Relaxed structures: In0.125Ga0.875P/Al0.8125Ga0.1875As0.125P0.875 on AlP(001)

Each layer is strained to the substrate's lattice, and an alloy is one quasirandom cell.

Bulk Al0.8125Ga0.1875As0.125P0.875, strained in its (001) plane (13 Al, 2 As, 3 Ga and 14 P atoms), relaxed in r2SCAN+rVV10:
32
Lattice="7.7259 0 0 0 7.7259 0 0 0 11.0067" pbc="T T T"
Al 0.045 3.865 0.647
Ga 3.826 3.872 0.644
Al 0.002 7.725 0.688
Al 3.861 7.719 0.681
P 1.939 3.871 2.052
As 5.794 3.864 2.053
P 1.939 7.718 2.053
P 5.787 7.716 2.053
Al 1.973 1.931 3.403
Al 5.75 1.887 3.445
Al 1.934 5.795 3.437
Ga 5.789 5.829 3.476
As 0.009 1.927 4.826
P 3.852 1.924 4.83
P 0.008 5.801 4.823
P 3.853 5.802 4.827
Ga 3.864 3.867 6.191
Al 7.724 3.905 6.226
Al 0.004 7.685 6.236
Al 3.858 7.723 6.203
P 1.939 3.871 7.577
P 5.786 3.87 7.578
P 1.94 7.719 7.579
P 5.785 7.72 7.581
Al 1.933 1.928 8.934
Al 5.792 1.934 8.943
Al 1.94 5.8 8.943
Al 5.786 5.793 8.951
P 0.005 1.924 10.306
P 3.857 1.924 10.309
P 0.006 5.803 10.305
P 3.857 5.804 10.307

A superlattice of the two layers (19 Al, 4 As, 25 Ga, 4 In and 44 P atoms), relaxed in r2SCAN:
96
Lattice="7.7259 0 0 0 7.7259 0 0 0 33.06" pbc="T T T"
Ga 0.023 3.933 0.696
Ga 3.843 3.889 0.672
In 0.037 7.674 0.708
Ga 3.829 7.7 0.689
P 5.791 3.971 1.995
P 1.94 3.878 2.093
P 5.695 7.621 2.079
P 2.032 7.724 2.196
Ga 1.953 1.957 3.497
In 5.788 1.953 3.468
Ga 1.957 5.778 3.507
Ga 5.769 5.776 3.492
P 7.724 5.793 4.841
P 0.092 1.934 4.92
P 3.783 1.944 4.943
P 3.866 5.78 4.88
Ga 0.016 3.88 6.237
Ga 3.851 3.876 6.244
Ga 0.016 7.71 6.238
Ga 3.849 7.713 6.246
P 5.796 0.002 7.591
P 1.945 3.876 7.59
P 5.784 3.864 7.567
P 1.932 7.716 7.614
Ga 1.948 1.949 8.943
Ga 5.778 1.95 8.939
Ga 1.948 5.78 8.941
Ga 5.778 5.779 8.935
P 0.009 5.708 10.232
P 3.864 1.932 10.336
P -0.001 2.026 10.253
P 3.851 5.795 10.313
Ga 0.019 3.881 11.681
Ga 3.849 3.878 11.686
In 0.013 7.718 11.693
Ga 3.848 7.711 11.689
P 5.798 3.948 13.001
P 1.934 3.861 13.082
P 5.695 7.636 13.1
P 2.028 0.006 13.161
Ga 1.958 1.946 14.485
In 5.78 1.957 14.508
Ga 1.949 5.783 14.467
Ga 5.775 5.766 14.481
P 0.008 5.799 15.825
P 0.111 1.924 15.929
P 3.853 5.778 15.852
P 3.761 1.942 15.969
Al 0.065 3.886 17.213
Ga 3.8 3.896 17.249
Al 0.022 7.7 17.248
Al 3.841 7.691 17.248
As 5.801 3.867 18.602
P 1.937 7.69 18.634
P 5.789 7.708 18.59
P 1.925 3.893 18.651
Al 1.969 1.925 19.955
Al 5.751 1.881 19.982
Al 1.93 5.796 20.033
Ga 5.791 5.828 20.025
As 0.004 1.924 21.368
P 3.855 1.921 21.37
P 3.863 5.801 21.386
P 7.722 5.8 21.388
Al 3.861 -0.001 22.747
Ga 3.868 3.861 22.736
Al 7.72 3.898 22.77
Al -0.001 7.689 22.779
P 1.937 3.867 24.114
P 5.788 3.866 24.121
P 1.937 7.718 24.11
P 5.787 7.721 24.117
Al 1.929 1.922 25.463
Al 5.795 1.929 25.472
Al 1.934 5.801 25.472
Al 5.79 5.796 25.481
P 0.002 1.92 26.835
P 3.859 1.913 26.818
P 0.004 5.803 26.84
P 3.857 5.815 26.821
Ga 3.83 3.868 28.13
Al 7.723 0.002 28.225
Al 0.039 3.859 28.18
Al 3.864 7.723 28.21
P 1.962 3.858 29.539
P 1.941 0.003 29.577
As 5.768 3.857 29.56
P 5.783 7.718 29.594
Al 1.997 1.946 30.921
Al 1.952 5.777 30.908
Al 5.723 1.899 30.975
Ga 5.766 5.813 30.992
P 0.029 5.712 32.243
As 0.011 2.027 32.286
P 3.825 5.802 32.344
P 3.845 1.922 32.395
